Relaxed structures: KLiZnTe2

In KLiZnTe2, a fraction x of the Zn atoms was replaced by Mg. Every composition used one cell of 10 atoms with 2 of these sites, and the atoms and the lattice relaxed.

KLiZnTe2 (Cm), relaxed in r2SCAN (our DFT code):
{"group": "Cm", "cell": {"a": 7.832, "b": 4.529, "c": 8.302, "beta": 90.04}, "sites": [["K", "2a", 0, 0, 0.0143], ["Li", "2a", 0.1669, 0.5, 0.656], ["Te", "2a", 0.1665, 0.5, 0.3113], ["Te", "2a", 0.3333, 0, 0.7432], ["Zn", "2a", 0.3333, 0, 0.429]]}

KLiZnTe2 (Cm), relaxed in PBEsol (our DFT code):
{"group": "Cm", "cell": {"a": 7.735, "b": 4.477, "c": 8.237, "beta": 90.07}, "sites": [["K", "2a", 0.5, 0.5, 0.0138], ["Li", "2a", 0.1669, 0.5, 0.6544], ["Te", "2a", 0.1665, 0.5, 0.3111], ["Te", "2a", 0.3333, 0, 0.7449], ["Zn", "2a", 0.3333, 0, 0.4295]]}

KLiZnTe2 (Cm), relaxed in vdW-DF-C09 (SIESTA):
{"group": "Cm", "cell": {"a": 7.799, "b": 4.515, "c": 8.194, "beta": 90.07}, "sites": [["K", "2a", 0.5, 0.5, 0.0151], ["Li", "2a", 0.167, 0.5, 0.6545], ["Te", "2a", 0.1665, 0.5, 0.3054], ["Te", "2a", 0.3333, 0, 0.7501], ["Zn", "2a", 0.3332, 0, 0.4287]]}

K2Li2MgZnTe4 (Cm), relaxed in PBEsol (our DFT code):
{"group": "Cm", "cell": {"a": 18.314, "b": 4.55, "c": 7.888, "beta": 115.49}, "sites": [["K", "2a", 0.0057, 0, 0.0068], ["K", "2a", 0.0066, 0.5, 0.5049], ["Li", "2a", 0.3297, 0, 0.6625], ["Li", "2a", 0.3301, 0.5, 0.1644], ["Mg", "2a", 0.2112, 0, 0.8777], ["Te", "2a", 0.1523, 0.5, 0.9971], ["Te", "2a", 0.1553, 0, 0.4775], ["Te", "2a", 0.3724, 0.5, 0.5391], ["Te", "2a", 0.3755, 0, 0.0424], ["Zn", "2a", 0.2151, 0.5, 0.3814]]}

K2Li2MgZnTe4 (Cm), relaxed in vdW-DF-C09 (SIESTA):
{"group": "Cm", "cell": {"a": 18.242, "b": 4.585, "c": 7.939, "beta": 115.73}, "sites": [["K", "2a", 0.4922, 0, 0.4948], ["K", "2a", 0.4944, 0.5, 0.9921], ["Li", "2a", 0.1697, 0.5, 0.3378], ["Li", "2a", 0.1698, 0, 0.8346], ["Mg", "2a", 0.29, 0.5, 0.1235], ["Te", "2a", 0.1232, 0.5, 0.956], ["Te", "2a", 0.1241, 0, 0.4574], ["Te", "2a", 0.3472, 0.5, 0.5242], ["Te", "2a", 0.3509, 0, 0.0074], ["Zn", "2a", 0.2846, 0, 0.6184]]}

KLiMgTe2 (Cm), relaxed in r2SCAN (our DFT code):
{"group": "Cm", "cell": {"a": 8.082, "b": 4.669, "c": 8.367, "beta": 90.01}, "sites": [["K", "2a", 0.5, 0.5, 0.0111], ["Li", "2a", 0.1667, 0.5, 0.667], ["Mg", "2a", 0.3333, 0, 0.4222], ["Te", "2a", 0.1667, 0.5, 0.3047], ["Te", "2a", 0.3333, 0, 0.7488]]}

KLiMgTe2 (Cm), relaxed in PBEsol (our DFT code):
{"group": "Cm", "cell": {"a": 8.011, "b": 4.63, "c": 8.292, "beta": 90.02}, "sites": [["K", "2a", 0.5, 0.5, 0.011], ["Li", "2a", 0.1668, 0.5, 0.6655], ["Mg", "2a", 0.3332, 0, 0.4229], ["Te", "2a", 0.1667, 0.5, 0.3031], ["Te", "2a", 0.3333, 0, 0.7514]]}

KLiMgTe2 (Cm), relaxed in vdW-DF-C09 (SIESTA):
{"group": "Cm", "cell": {"a": 8.061, "b": 4.658, "c": 8.231, "beta": 90.01}, "sites": [["K", "2a", 0.4999, 0.5, 0.0122], ["Li", "2a", 0.1667, 0.5, 0.6671], ["Mg", "2a", 0.3334, 0, 0.4215], ["Te", "2a", 0.1667, 0.5, 0.2976], ["Te", "2a", 0.3333, 0, 0.7554]]}
